Relaxed surfaces of NaInNb4 (P4/nmm)

Miller indices refer to the conventional cell with roughly a = 3.3 Å, c = 22.5 Å. A slab's termination, or an adsorbate's site, needn't be the most stable one. Unless it was free, the lattice is the bulk crystal's, which may come from another functional.

A (001) slab (2 In, 2 Na and 8 Nb atoms), relaxed in r2SCAN+rVV10:
12
Lattice="3.35 0 0 0 3.35 0 0 0 34.018" pbc="T T F"
Na 0.838 0.838 7.425
In 2.513 2.513 9.658
Nb 0.838 0.838 11.492
Nb 2.513 2.513 12.955
Nb 0.838 0.838 14.564
Nb 2.513 2.513 16.233
Nb 0.838 0.838 17.785
Nb 2.513 2.513 19.454
Nb 0.838 0.838 21.063
Nb 2.513 2.513 22.526
In 0.838 0.838 24.36
Na 2.513 2.513 26.593

A (111) slab (10 In, 10 Na and 40 Nb atoms), relaxed in r2SCAN+rVV10:
60
Lattice="4.7377 0 0 2.3688 22.3087 0 0 0 26.2803" pbc="T T F"
Na 4.738 2.151 6.244
In 2.369 3.852 7.272
Nb 4.738 5.52 7.785
Nb 2.369 6.856 8.104
Nb 4.738 8.373 8.344
Nb 2.369 10.065 8.53
Na 2.369 19.877 8.649
Nb 4.738 11.439 8.705
Nb 2.369 13.129 8.946
In 4.738 17.778 8.986
Nb 4.738 14.658 9.085
Nb 2.369 16.049 9.125
Na 2.369 1.052 9.188
In 4.738 3.239 9.69
Nb 2.369 4.933 10.061
Nb 4.738 6.41 10.333
Nb 2.369 8.021 10.575
Nb 4.738 9.654 10.79
Nb 2.369 11.253 10.988
Nb 4.738 12.884 11.184
Nb 2.369 14.507 11.357
Nb 4.738 16.012 11.431
In 2.369 17.718 11.582
Na 4.738 19.952 11.583
Na 4.738 0.618 11.895
In 2.369 2.824 12.218
Nb 4.738 4.527 12.414
Nb 2.369 6.004 12.618
Nb 4.738 7.654 12.825
Nb 2.369 9.358 13.039
Nb 4.738 10.939 13.241
Nb 2.369 12.643 13.455
Nb 4.738 14.293 13.662
Nb 2.369 15.769 13.866
In 4.738 17.473 14.062
Na 2.369 19.678 14.385
Na 2.369 0.345 14.697
In 4.738 2.579 14.698
Nb 2.369 4.285 14.85
Nb 4.738 5.789 14.924
Nb 2.369 7.412 15.096
Nb 4.738 9.044 15.292
Nb 2.369 10.642 15.491
Nb 4.738 12.275 15.706
Nb 2.369 13.886 15.948
Nb 4.738 15.363 16.22
In 2.369 17.057 16.591
Na 4.738 19.244 17.092
Nb 4.738 4.247 17.156
Nb 2.369 5.638 17.195
In 2.369 2.518 17.294
Nb 4.738 7.167 17.334
Na 4.738 0.42 17.632
Nb 2.369 8.858 17.575
Nb 4.738 10.232 17.75
Nb 2.369 11.923 17.936
Nb 4.738 13.44 18.176
Nb 2.369 14.776 18.495
In 4.738 16.444 19.009
Na 2.369 18.145 20.036

A (110) slab (10 In, 10 Na and 40 Nb atoms), relaxed in r2SCAN+rVV10:
60
Lattice="4.7377 0 0 0 22.1826 0 0 0 24.2953" pbc="T T F"
Na 2.369 2.068 6.485
Na 0 20.115 6.485
In 0 4.063 7.095
In 2.369 18.119 7.095
Nb 2.369 5.779 7.416
Nb 0 16.404 7.416
Nb 0 7.155 7.563
Nb 2.369 8.691 7.615
Nb 0 10.397 7.589
Nb 2.369 11.785 7.589
Nb 0 13.491 7.615
Nb 2.369 15.028 7.563
Na 0 1.547 9.361
Na 2.369 20.635 9.361
In 2.369 3.792 9.625
In 0 18.391 9.625
Nb 0 5.505 9.732
Nb 2.369 16.678 9.732
Nb 2.369 7.006 9.83
Nb 0 15.176 9.83
Nb 0 8.638 9.867
Nb 2.369 10.285 9.878
Nb 0 11.897 9.878
Nb 2.369 13.544 9.867
Na 2.369 1.484 12.148
In 0 3.704 12.148
Nb 2.369 5.421 12.148
Nb 0 6.91 12.148
Nb 2.369 8.573 12.148
Nb 0 10.294 12.148
Nb 2.369 11.889 12.148
Nb 0 13.61 12.148
Nb 2.369 15.273 12.148
Nb 0 16.762 12.148
In 2.369 18.478 12.148
Na 0 20.699 12.148
Nb 0 8.638 14.428
Nb 2.369 10.285 14.418
Nb 0 11.897 14.418
Nb 2.369 13.544 14.428
Nb 2.369 7.006 14.465
Nb 0 15.176 14.465
Nb 0 5.505 14.564
Nb 2.369 16.678 14.564
In 2.369 3.792 14.671
In 0 18.391 14.671
Na 0 1.547 14.934
Na 2.369 20.635 14.934
Nb 0 7.155 16.732
Nb 2.369 8.691 16.68
Nb 0 10.397 16.706
Nb 2.369 11.785 16.706
Nb 0 13.491 16.68
Nb 2.369 15.028 16.732
Nb 2.369 5.779 16.88
Nb 0 16.404 16.88
In 0 4.063 17.2
In 2.369 18.119 17.2
Na 2.369 2.068 17.811
Na 0 20.115 17.811

A (101) slab (8 In, 8 Na and 32 Nb atoms), relaxed in r2SCAN+rVV10:
48
Lattice="3.35 0 0 0 22.4341 0 0 0 28.0623" pbc="T T F"
Nb 2.513 6.025 7.278
Na 0.838 20.198 7.661
Nb 2.513 8.387 7.96
In 0.838 3.764 8.086
Nb 2.513 11.316 8.667
In 2.513 17.742 8.838
Nb 2.513 14.621 9.106
Nb 0.838 6.548 9.36
Na 2.513 1.123 9.527
Nb 0.838 9.642 9.896
Nb 0.838 12.855 10.36
Nb 2.513 4.592 10.477
Nb 0.838 16.019 10.619
Na 0.838 19.776 11.072
Nb 2.513 7.733 11.281
Nb 2.513 10.976 11.734
In 0.838 2.674 11.952
Nb 2.513 14.237 12.206
Nb 0.838 5.766 12.559
In 2.513 17.408 12.661
Nb 0.838 9.072 13.149
Na 2.513 0.122 13.254
Nb 0.838 12.335 13.62
Nb 2.513 4.03 13.985
Nb 0.838 15.403 14.078
Nb 2.513 7.098 14.442
Na 0.838 19.311 14.808
Nb 2.513 10.361 14.913
In 0.838 2.024 15.401
Nb 2.513 13.667 15.503
Nb 0.838 5.196 15.856
In 2.513 16.759 16.11
Nb 0.838 8.457 16.328
Nb 0.838 11.7 16.782
Na 2.513 22.091 16.99
Nb 2.513 3.414 17.444
Nb 0.838 14.841 17.585
Nb 2.513 6.577 17.703
Nb 2.513 9.79 18.166
Na 0.838 18.31 18.535
Nb 2.513 12.885 18.703
Nb 0.838 4.812 18.956
In 0.838 1.691 19.224
Nb 0.838 8.117 19.396
In 2.513 15.669 19.976
Nb 0.838 11.045 20.102
Na 2.513 21.669 20.401
Nb 0.838 13.407 20.784

A (214) slab (16 In, 16 Na and 64 Nb atoms), relaxed in r2SCAN+rVV10 with the first 38 atoms held:
96
Lattice="7.4909 0 0 2.9964 22.9778 0 0 0 27.7818" pbc="T T F"
Nb 1.873 9.236 11.694
Nb 8.615 17.649 11.749
Nb 4.12 10.988 11.997
Nb 3.371 19.26 12.09
Nb 6.367 12.79 12.286
In 5.618 21.199 12.342
Na 7.116 3.687 12.417
Na 4.869 0.611 12.472
In 1.873 6.077 12.547
Nb 8.615 14.486 12.603
Nb 4.12 8.016 12.8
Nb 3.371 16.288 12.893
Nb 6.367 9.627 13.14
Nb 5.618 18.04 13.195
Nb 8.615 11.378 13.443
Nb 7.865 19.651 13.536
Nb 3.371 13.18 13.732
In 10.113 21.59 13.788
Na 1.873 1.001 13.919
Na 4.12 4.078 13.863
In 6.367 6.468 13.994
Nb 5.618 14.877 14.05
Nb 1.124 8.406 14.246
Nb 7.865 16.679 14.339
Nb 3.371 10.018 14.587
Nb 2.622 18.43 14.642
Nb 5.618 11.769 14.889
Nb 4.869 20.042 14.982
Nb 7.865 13.571 15.178
In 7.116 21.981 15.234
Na 1.124 4.469 15.31
Na 6.367 1.392 15.365
In 3.371 6.858 15.44
Nb 2.622 15.268 15.496
Nb 5.618 8.797 15.692
Nb 4.869 17.07 15.785
Nb 7.865 10.408 16.033
Nb 7.116 18.821 16.088
Na 9.817 20.043 6.351
In 6.903 19.498 7.643
Nb 2.637 16.36 7.698
Nb 4.566 17.814 7.689
Nb 2.759 13.322 8.587
Nb 4.904 15.035 8.681
Nb 7.015 16.747 8.933
Na 6.053 2.988 9.118
Nb 9.242 18.416 9.085
Na 6.569 22.359 9.178
In 4.062 20.191 9.297
Nb 2.591 10.217 9.355
Nb 4.824 11.985 9.433
In 7.856 5.476 9.688
Nb 7.116 13.62 9.775
Nb 2.581 7.326 10.052
Nb 9.379 15.461 10.08
Nb 4.774 8.897 10.254
Nb 4.098 17.213 10.33
Na 2.716 3.509 10.432
In 5.008 5.851 10.594
Nb 7.017 10.598 10.562
Nb 6.35 18.846 10.59
Na 0.402 0.07 10.822
Nb 1.887 12.371 10.887
In 8.636 20.71 10.861
Nb 4.154 14.093 11.213
Nb 7.122 7.743 11.325
Nb 6.368 15.887 11.503
Nb 2.621 12.17 16.279
Nb 9.358 20.314 16.457
Nb 4.835 13.964 16.569
In 7.844 7.347 16.921
Nb 7.102 15.686 16.895
Na 5.591 5.01 16.96
Nb 2.639 9.211 17.192
Nb 9.463 17.46 17.22
In 3.981 22.206 17.187
Na 3.276 1.57 17.35
Nb 4.891 10.844 17.452
Nb 4.215 19.16 17.528
Nb 7.101 12.596 17.702
Nb 6.408 20.732 17.73
Nb 9.364 14.438 18.007
In 8.624 22.581 18.094
Nb 4.165 16.072 18.349
Nb 6.398 17.84 18.427
In 4.927 7.866 18.485
Na 2.42 5.698 18.604
Na 7.431 2.091 18.664
Nb 7.238 9.641 18.696
Nb 1.974 11.31 18.849
Nb 4.085 13.023 19.101
Nb 6.231 14.735 19.195
In 2.086 8.559 20.139
Nb 4.423 10.243 20.093
Nb 6.352 11.697 20.084
Na 6.663 8.014 21.431

A (112) slab (10 In, 10 Na and 40 Nb atoms), relaxed in r2SCAN+rVV10 with the first 26 atoms held:
60
Lattice="4.7377 0 0 0 22.6829 0 0 0 28.0961" pbc="T T F"
Nb 0 8.849 11.569
Nb 2.369 10.37 11.894
Na 0 22.411 12.043
Nb 0 11.998 12.241
In 2.369 1.95 12.518
Nb 2.369 13.574 12.578
Nb 0 3.717 12.895
Nb 0 15.008 12.884
Nb 2.369 5.151 13.201
In 2.369 16.774 13.262
Nb 0 6.727 13.538
Na 0 18.997 13.736
Nb 2.369 8.354 13.886
Nb 0 9.875 14.21
Na 2.369 21.916 14.36
Nb 2.369 11.503 14.558
In 0 1.456 14.834
Nb 0 13.079 14.895
Nb 2.369 3.222 15.212
Nb 2.369 14.513 15.201
Nb 0 4.656 15.518
In 0 16.28 15.578
Nb 2.369 6.232 15.855
Na 2.369 18.502 16.053
Nb 0 7.86 16.202
Nb 2.369 9.381 16.527
Na 0 1.993 6.256
In 2.369 3.409 7.583
Nb 0 4.925 8.33
Nb 2.369 6.254 8.714
Nb 0 7.753 9.046
Na 2.369 0.579 9.339
Nb 2.369 9.425 9.355
Nb 0 10.798 9.657
In 0 2.568 10.123
Nb 2.369 12.47 10.057
Nb 0 13.983 10.353
Nb 2.369 4.234 10.53
Nb 2.369 15.387 10.595
In 0 17.108 10.732
Na 2.369 19.256 10.751
Nb 0 5.679 10.925
Nb 2.369 7.251 11.272
Nb 0 10.979 16.824
Nb 2.369 12.551 17.171
Na 0 21.656 17.345
In 2.369 1.122 17.364
Nb 0 2.843 17.501
Nb 0 13.996 17.566
Nb 2.369 4.247 17.743
Nb 0 5.76 18.039
In 2.369 15.662 17.973
Nb 2.369 7.432 18.439
Nb 0 8.805 18.742
Na 0 17.651 18.757
Nb 2.369 10.477 19.05
Nb 0 11.976 19.382
Nb 2.369 13.305 19.766
In 0 14.821 20.513
Na 2.369 16.237 21.84

A (112) slab (16 In, 16 Na and 64 Nb atoms), relaxed in r2SCAN+rVV10 with the first 26 atoms held:
96
Lattice="4.7377 0 0 0 22.6829 0 0 0 35.0459" pbc="T T F"
Nb 2.369 3.222 15.212
Nb 2.369 14.513 15.201
Nb 0 4.656 15.518
In 0 16.28 15.578
Nb 2.369 6.232 15.855
Na 2.369 18.502 16.053
Nb 0 7.86 16.202
Nb 2.369 9.381 16.527
Na 0 21.421 16.676
Nb 0 11.008 16.875
In 2.369 0.961 17.151
Nb 2.369 12.584 17.211
Nb 0 2.727 17.528
Nb 0 14.019 17.518
Nb 2.369 4.161 17.835
In 2.369 15.785 17.895
Nb 0 5.738 18.171
Na 0 18.008 18.37
Nb 2.369 7.365 18.519
Nb 0 8.886 18.844
Na 2.369 20.926 18.993
Nb 2.369 10.513 19.191
In 0 0.466 19.468
Nb 0 12.09 19.528
Nb 2.369 2.232 19.845
Nb 2.369 13.524 19.834
Na 0 6.889 5.977
In 2.369 4.369 6.725
Na 2.369 1.565 8.314
Nb 0 4.815 8.407
Nb 2.369 6.424 8.67
Nb 0 7.79 9.159
Nb 2.369 9.426 9.429
Nb 0 10.808 9.715
Nb 2.369 12.41 10.093
In 0 2.532 10.218
Nb 2.369 4.305 10.31
Nb 0 13.947 10.365
Na 2.369 19.123 10.446
Nb 2.369 15.317 10.534
In 0 17.034 10.513
Nb 0 5.669 10.944
Nb 2.369 7.256 11.333
Nb 0 8.851 11.705
Na 0 22.443 11.678
Nb 2.369 10.389 12.021
In 2.369 2.059 12.328
Nb 0 11.987 12.33
Nb 2.369 13.564 12.621
Nb 0 15.054 12.827
Nb 0 3.696 12.921
In 2.369 16.73 13.139
Nb 2.369 5.131 13.195
Na 0 18.934 13.343
Nb 0 6.703 13.578
Nb 2.369 8.346 13.955
Na 2.369 21.949 14.206
Nb 0 9.877 14.27
Nb 2.369 11.524 14.602
In 0 1.443 14.822
Nb 0 13.113 14.913
Nb 0 3.633 20.133
In 0 15.303 20.224
Nb 2.369 5.222 20.444
Nb 0 6.869 20.776
Na 2.369 17.48 20.84
Nb 2.369 8.4 21.09
Nb 0 10.043 21.467
Na 0 20.494 21.703
In 2.369 0.016 21.907
Nb 2.369 11.615 21.85
Nb 0 13.05 22.125
Nb 0 1.692 22.219
Nb 2.369 3.182 22.424
Nb 0 4.759 22.716
In 2.369 14.687 22.718
Nb 2.369 6.357 23.025
Nb 0 7.894 23.341
Na 0 16.986 23.368
Nb 2.369 9.489 23.713
Nb 0 11.077 24.102
Nb 2.369 1.429 24.512
In 0 22.395 24.533
Na 2.369 20.306 24.6
Nb 0 2.799 24.681
Nb 2.369 12.44 24.736
In 0 14.213 24.828
Nb 2.369 4.336 24.953
Nb 0 5.938 25.331
Nb 2.369 7.32 25.617
Nb 0 8.956 25.887
Nb 2.369 10.322 26.376
Nb 0 11.931 26.639
Na 2.369 15.181 26.732
In 2.369 12.376 28.321
Na 0 9.857 29.069

A (100) slab (8 In, 8 Na and 32 Nb atoms), relaxed in r2SCAN+rVV10:
48
Lattice="3.35 0 0 0 22.1826 0 0 0 26.5451" pbc="T T F"
Na 0.838 2.017 6.939
In 0.838 18.122 6.945
Nb 0.838 6.115 7.339
Nb 0.838 8.581 7.534
Nb 0.838 14.914 7.55
Nb 0.838 11.565 7.699
Na 2.513 20.606 8.511
In 2.513 4.042 8.617
Nb 2.513 16.554 8.779
Nb 2.513 13.414 9.098
Nb 2.513 10.175 9.228
Nb 2.513 7.042 9.263
In 0.838 18.416 10.441
Na 0.838 1.76 10.479
Nb 0.838 15.145 10.65
Nb 0.838 5.349 10.755
Nb 0.838 11.851 10.786
Nb 0.838 8.573 10.939
Nb 2.513 16.706 12.23
Na 2.513 20.69 12.213
Nb 2.513 13.58 12.39
Nb 2.513 10.269 12.525
In 2.513 3.757 12.568
Nb 2.513 6.904 12.565
Nb 0.838 11.913 14.021
Nb 0.838 15.279 13.98
In 0.838 18.425 13.977
Nb 0.838 8.603 14.155
Na 0.838 1.493 14.332
Nb 0.838 5.477 14.315
Nb 2.513 13.61 15.606
Nb 2.513 10.332 15.759
Nb 2.513 16.834 15.79
Nb 2.513 7.038 15.895
In 2.513 3.767 16.104
Na 2.513 20.423 16.066
Nb 0.838 12.007 17.317
Nb 0.838 15.14 17.282
Nb 0.838 8.769 17.447
Nb 0.838 5.628 17.766
In 0.838 18.141 17.929
Na 0.838 1.577 18.034
Nb 2.513 10.617 18.847
Nb 2.513 7.269 18.995
Nb 2.513 13.601 19.011
Nb 2.513 16.067 19.206
In 2.513 4.06 19.6
Na 2.513 20.166 19.606

A (223) slab (18 In, 18 Na and 72 Nb atoms), relaxed in r2SCAN+rVV10 with the first 46 atoms held:
108
Lattice="4.7377 0 0 2.3688 44.9308 0 0 0 27.2125" pbc="T T F"
Nb 2.369 10.783 11.39
Nb 4.738 26.842 11.564
Na 4.738 42.146 11.616
Nb 4.738 12.426 11.653
Nb 2.369 28.291 11.796
Nb 2.369 14.018 11.908
Na 4.738 0.162 12.088
Nb 4.738 15.466 12.14
Nb 4.738 29.882 12.051
Nb 2.369 31.525 12.314
In 2.369 2.406 12.448
In 2.369 17.249 12.426
Nb 4.738 33.061 12.56
Nb 4.738 4.19 12.733
Na 4.738 19.493 12.785
Nb 2.369 34.704 12.823
Nb 2.369 5.638 12.965
Nb 4.738 36.296 13.078
Nb 4.738 7.229 13.22
Na 2.369 22.44 13.258
Nb 2.369 37.744 13.31
Nb 2.369 8.872 13.483
In 4.738 24.684 13.617
In 4.738 39.527 13.596
Nb 4.738 10.408 13.729
Nb 2.369 26.468 13.903
Nb 2.369 12.051 13.992
Na 2.369 41.771 13.955
Nb 4.738 27.916 14.135
Nb 4.738 13.643 14.247
Nb 2.369 29.507 14.39
Na 4.738 44.718 14.427
Nb 2.369 15.091 14.479
Nb 4.738 31.151 14.653
In 4.738 2.032 14.787
In 4.738 16.874 14.765
Nb 2.369 32.686 14.899
Nb 2.369 3.815 15.072
Na 2.369 19.119 15.124
Nb 4.738 34.329 15.162
Nb 4.738 5.263 15.304
Nb 2.369 35.921 15.417
Nb 2.369 6.855 15.559
Na 4.738 22.066 15.597
Nb 4.738 37.369 15.649
Nb 4.738 8.498 15.822
Na 4.737 2.31 5.984
In 2.368 3.639 7.4
Na 2.369 24.053 7.711
Nb 4.737 5.156 8.123
Nb 2.369 6.505 8.434
Nb 4.737 8.019 8.705
In 4.737 25.779 8.715
Nb 2.368 9.697 8.919
Nb 4.738 11.083 9.149
Na 2.369 0.907 9.301
Nb 2.369 27.387 9.251
Nb 2.369 12.782 9.449
Nb 4.737 28.735 9.582
Nb 4.738 14.309 9.664
Nb 2.369 15.723 9.832
Na 2.369 19.593 9.785
In 4.738 17.455 9.888
Nb 2.369 30.273 9.864
In 4.738 2.896 10.034
Nb 4.738 31.974 10.077
Nb 2.369 4.573 10.335
Nb 2.369 33.372 10.315
Na 4.738 22.982 10.575
Nb 4.738 35.074 10.639
Nb 4.738 6.041 10.671
Nb 2.369 36.622 10.844
Nb 2.368 7.63 10.944
Nb 4.738 38.034 11.012
In 2.369 39.807 11.123
Nb 4.737 9.241 11.188
In 2.369 25.146 11.183
Nb 2.369 10.04 16.024
In 2.369 39.065 16.03
In 2.369 24.404 16.09
Nb 4.737 26.177 16.2
Nb 4.738 11.651 16.269
Nb 2.369 27.589 16.369
Nb 2.369 13.24 16.541
Nb 4.738 29.138 16.573
Na 4.738 41.23 16.638
Nb 4.737 14.708 16.877
Nb 2.368 30.84 16.897
Nb 4.738 32.238 17.136
In 2.368 16.384 17.179
In 2.369 1.826 17.324
Nb 2.369 33.938 17.349
Nb 4.738 3.557 17.38
Na 2.369 44.618 17.428
Nb 2.369 4.972 17.549
Nb 4.738 35.477 17.631
Nb 4.738 6.498 17.764
Na 4.737 18.374 17.911
Nb 2.369 36.825 17.962
Nb 2.369 8.197 18.063
Nb 4.738 9.583 18.294
Nb 2.369 11.261 18.508
In 4.738 38.433 18.497
Nb 4.738 12.775 18.779
Nb 2.369 14.125 19.089
Na 2.369 40.159 19.502
In 4.738 15.641 19.813
Na 2.369 16.97 21.228

A (221) slab (18 In, 18 Na and 72 Nb atoms), relaxed in r2SCAN+rVV10 with the first 40 atoms held:
108
Lattice="4.7377 0 0 2.3688 44.4284 0 0 0 25.3055" pbc="T T F"
In 2.369 18.076 10.678
Na 4.738 20.345 10.799
Na 2.369 23.325 10.958
In 4.738 25.595 11.079
Nb 2.369 27.398 11.176
Nb 4.738 28.863 11.254
Nb 2.369 30.473 11.34
Nb 4.738 32.134 11.429
Nb 2.369 33.687 11.511
Nb 4.738 35.349 11.6
Nb 2.369 36.959 11.686
Nb 4.738 38.423 11.764
In 2.369 40.227 11.861
Na 4.738 42.496 11.982
Na 4.738 1.048 12.141
In 2.369 3.318 12.262
Nb 4.738 5.121 12.358
Nb 2.369 6.586 12.437
Nb 4.738 8.195 12.523
Nb 2.369 9.857 12.611
Nb 4.738 11.41 12.694
Nb 2.369 13.072 12.783
Nb 4.738 14.681 12.869
Nb 2.369 16.146 12.947
In 4.738 17.949 13.043
Na 2.369 20.219 13.165
Na 4.738 23.199 13.324
In 2.369 25.469 13.445
Nb 4.738 27.272 13.541
Nb 2.369 28.737 13.619
Nb 4.738 30.346 13.705
Nb 2.369 32.008 13.794
Nb 4.738 33.561 13.877
Nb 2.369 35.223 13.966
Nb 4.738 36.832 14.052
Nb 2.369 38.297 14.13
In 4.738 40.1 14.226
Na 2.369 42.37 14.347
Na 2.369 0.922 14.506
In 4.738 3.191 14.628
Na 4.738 2.19 6.359
In 2.369 3.96 7.266
Nb 4.738 5.643 7.65
Nb 2.369 7.011 7.849
Na 2.369 20.114 7.819
Nb 4.738 8.545 7.961
Nb 2.369 10.245 8.019
Na 4.738 23.894 8.028
Nb 4.738 11.633 8.094
In 4.738 18.038 8.097
Nb 2.369 13.348 8.223
Nb 4.738 14.883 8.267
Nb 2.369 16.295 8.264
In 2.369 25.929 8.556
Nb 4.738 27.621 8.867
Nb 2.369 29.036 9.006
Na 2.369 42.277 8.996
Nb 4.738 30.595 9.132
Nb 2.369 32.321 9.166
Nb 4.738 33.745 9.243
In 4.738 40.162 9.308
Na 2.369 1.345 9.405
Nb 2.369 35.464 9.391
Nb 4.738 37.026 9.433
Nb 2.369 38.451 9.446
In 4.738 3.56 9.767
Nb 2.369 5.278 9.969
Nb 4.738 6.765 10.109
Nb 2.369 8.376 10.219
Nb 4.738 10.004 10.307
Nb 2.369 11.586 10.386
Nb 4.738 13.212 10.466
Nb 2.369 14.826 10.543
Nb 4.738 16.322 10.542
Nb 2.369 4.945 14.764
Nb 4.738 6.441 14.763
Nb 2.369 8.055 14.84
Nb 4.738 9.681 14.92
Nb 2.369 11.263 14.999
Nb 4.738 12.891 15.087
Nb 2.369 14.502 15.196
Nb 4.738 15.989 15.337
In 2.369 17.707 15.538
Na 4.738 19.922 15.9
Nb 2.369 27.244 15.859
Nb 4.738 28.669 15.873
Nb 2.369 30.232 15.914
In 4.738 25.534 15.998
Nb 4.738 31.95 16.063
Nb 2.369 33.375 16.14
Nb 4.738 35.1 16.174
Na 2.369 23.418 16.31
Nb 2.369 36.659 16.299
Nb 4.738 38.075 16.438
In 2.369 39.767 16.75
Nb 4.738 4.972 17.041
Nb 2.369 6.384 17.039
Nb 4.738 7.919 17.082
In 2.369 3.229 17.209
Nb 2.369 9.634 17.211
Nb 4.738 11.022 17.286
Nb 2.369 12.722 17.345
Na 4.738 41.802 17.277
Na 4.738 1.153 17.486
Nb 4.738 14.256 17.457
Nb 2.369 15.624 17.656
In 4.738 17.307 18.04
Na 2.369 19.077 18.947

A (102) slab (8 In, 8 Na and 32 Nb atoms), relaxed in r2SCAN+rVV10 with the first 22 atoms held:
48
Lattice="3.35 0 0 0 23.1724 0 0 0 29.2365" pbc="T T F"
In 0.838 1.425 11.698
Nb 0.838 14.691 12.206
Nb 2.513 9.667 12.438
Nb 0.838 4.558 12.644
Na 2.513 21.937 12.645
Nb 2.513 12.803 13.385
Na 0.838 18.596 13.385
Nb 0.838 7.694 13.592
Nb 2.513 2.669 13.824
In 2.513 15.936 14.331
Nb 0.838 10.776 14.523
Nb 2.513 5.616 14.714
In 0.838 0.456 14.905
Nb 0.838 13.723 15.413
Nb 2.513 8.698 15.645
Nb 0.838 3.589 15.851
Na 2.513 20.969 15.851
Nb 2.513 11.834 16.592
Na 0.838 17.627 16.592
Nb 0.838 6.725 16.799
Nb 2.513 1.701 17.031
In 2.513 14.967 17.538
Nb 2.513 5.32 7.408
In 0.838 2.99 7.988
Nb 2.513 7.592 8.342
Na 2.513 0.267 9.142
Nb 2.513 10.406 9.406
Nb 0.838 5.609 9.536
Na 0.838 19.491 9.996
Nb 0.838 8.607 10.422
Nb 2.513 13.648 10.41
Nb 2.513 3.548 10.463
In 2.513 16.836 10.97
Nb 0.838 11.699 11.327
Nb 2.513 6.574 11.574
Nb 0.838 9.818 17.663
Nb 2.513 4.693 17.91
In 0.838 22.728 18.266
Nb 0.838 2.744 18.826
Nb 2.513 7.785 18.815
Nb 0.838 12.844 18.773
Na 2.513 20.073 19.24
Nb 2.513 10.783 19.7
Nb 0.838 5.986 19.831
Na 0.838 16.125 20.095
Nb 0.838 8.8 20.895
In 2.513 13.402 21.248
Nb 0.838 11.072 21.828

A (215) slab (16 In, 16 Na and 64 Nb atoms), relaxed in r2SCAN+rVV10 with the first 50 atoms held:
96
Lattice="7.4909 0 0 0 23.4133 0 0 0 28.9981" pbc="T T F"
Nb 1.124 8.993 11.652
Nb 4.869 20.652 11.668
Na 1.873 1.582 11.783
In 7.116 22.602 11.8
Nb 3.371 10.622 11.892
Nb 5.618 12.389 12.087
Nb 0.375 14.205 12.264
Nb 2.622 15.919 12.476
Nb 4.869 17.735 12.653
Nb 7.116 19.502 12.847
In 3.371 7.522 12.94
Na 1.124 5.129 12.957
Nb 5.618 9.472 13.071
Nb 1.873 21.131 13.088
Na 6.367 2.061 13.202
In 4.12 23.082 13.22
Nb 0.375 11.102 13.312
Nb 2.622 12.868 13.506
Nb 4.869 14.685 13.683
Nb 7.116 16.398 13.895
Nb 1.873 18.214 14.073
Nb 4.12 19.981 14.267
Na 5.618 5.608 14.376
In 0.375 8.001 14.359
Nb 2.622 9.952 14.491
Nb 6.367 21.61 14.507
In 1.124 0.148 14.639
Na 3.371 2.541 14.622
Nb 4.869 11.581 14.731
Nb 7.116 13.348 14.925
Nb 1.873 15.164 15.103
Nb 4.12 16.877 15.315
Nb 6.367 18.694 15.492
Nb 1.124 20.46 15.686
Na 2.622 6.087 15.796
In 4.869 8.48 15.778
Nb 7.116 10.431 15.91
Nb 3.371 22.09 15.927
Na 0.375 3.02 16.041
In 5.618 0.627 16.058
Nb 1.873 12.06 16.151
Nb 4.12 13.827 16.345
Nb 6.367 15.643 16.522
Nb 1.124 17.357 16.734
Nb 3.371 19.173 16.912
Nb 5.618 20.94 17.106
Na 7.116 6.567 17.215
In 1.873 8.96 17.198
Nb 4.12 10.91 17.33
Nb 0.375 22.569 17.346
Na 4.238 20.997 5.876
In 1.353 19.754 6.508
Nb 6.335 19.035 7.716
Na 0.715 22.594 7.793
Nb 6.179 16.301 8.718
Nb 0.986 17.845 8.67
Nb 3.219 19.487 8.765
In 5.412 21.479 8.89
Nb 6.37 13.355 9.725
Nb 1.026 14.906 9.683
Nb 3.266 16.719 9.839
Nb 0.38 20.156 10
Nb 5.558 18.507 10.12
Na 4.981 0.92 10.179
In 2.636 21.979 10.303
Nb 6.524 10.218 10.71
Nb 1.126 11.904 10.754
Nb 3.292 13.753 10.857
Nb 5.594 15.454 11.141
Na 4.268 4.782 11.254
Nb 0.373 17.227 11.284
Nb 2.585 19.011 11.411
In 6.35 7.15 11.463
In 2.639 0.999 17.535
Nb 6.404 12.551 17.587
Na 4.721 3.366 17.744
Nb 1.125 14.335 17.714
Nb 3.395 16.108 17.857
Nb 5.697 17.809 18.141
Nb 0.372 19.658 18.244
Nb 2.465 21.344 18.288
In 6.353 9.583 18.696
Na 4.008 7.229 18.819
Nb 3.431 13.055 18.878
Nb 1.118 11.406 18.998
Nb 5.723 14.843 19.159
Nb 0.472 16.656 19.315
Nb 2.619 18.207 19.273
In 3.577 10.083 20.108
Nb 5.77 12.075 20.233
Nb 0.513 13.717 20.328
Nb 2.81 15.261 20.28
Na 0.783 8.968 21.205
Nb 2.655 12.527 21.282
In 0.145 11.808 22.49
Na 4.751 10.565 23.122

A (103) slab (8 In, 8 Na and 32 Nb atoms), relaxed in r2SCAN+rVV10 with the first 28 atoms held:
48
Lattice="3.35 0 0 0 24.3531 0 0 0 30.0563" pbc="T T F"
Nb 2.513 5.459 11.732
Na 2.513 21.91 11.83
Na 0.838 18.501 12.124
Nb 0.838 10.599 12.222
Nb 0.838 3.3 12.592
In 2.513 15.739 12.712
Nb 2.513 8.392 13.06
Nb 2.513 1.273 13.513
Nb 0.838 13.403 13.492
Nb 0.838 6.284 13.944
In 0.838 23.289 14.293
Nb 2.513 11.376 14.412
Nb 2.513 4.077 14.783
Na 2.513 20.528 14.881
Na 0.838 17.118 15.175
Nb 0.838 9.216 15.273
Nb 0.838 1.917 15.644
In 2.513 14.357 15.763
Nb 2.513 7.009 16.112
Nb 0.838 12.02 16.543
Nb 2.513 24.243 16.564
Nb 0.838 4.901 16.996
In 0.838 21.907 17.345
Nb 2.513 9.993 17.464
Nb 2.513 2.694 17.835
Na 2.513 19.145 17.933
Na 0.838 15.736 18.227
Nb 0.838 7.834 18.324
Nb 2.513 4.825 7.452
In 0.838 2.446 7.695
Na 2.513 24.079 8.553
Nb 2.513 6.933 8.709
Nb 0.838 4.802 9.606
Nb 2.513 9.563 10.156
Nb 2.513 2.653 10.259
Nb 0.838 7.641 10.915
In 0.838 0.414 11.235
Nb 2.513 12.646 11.572
Nb 0.838 0.647 18.484
In 2.513 12.879 18.821
Nb 2.513 5.652 19.141
Nb 0.838 10.64 19.797
Nb 0.838 3.73 19.9
Nb 2.513 8.491 20.451
Nb 0.838 6.36 21.347
Na 0.838 13.567 21.504
In 2.513 10.847 22.361
Nb 0.838 8.468 22.605
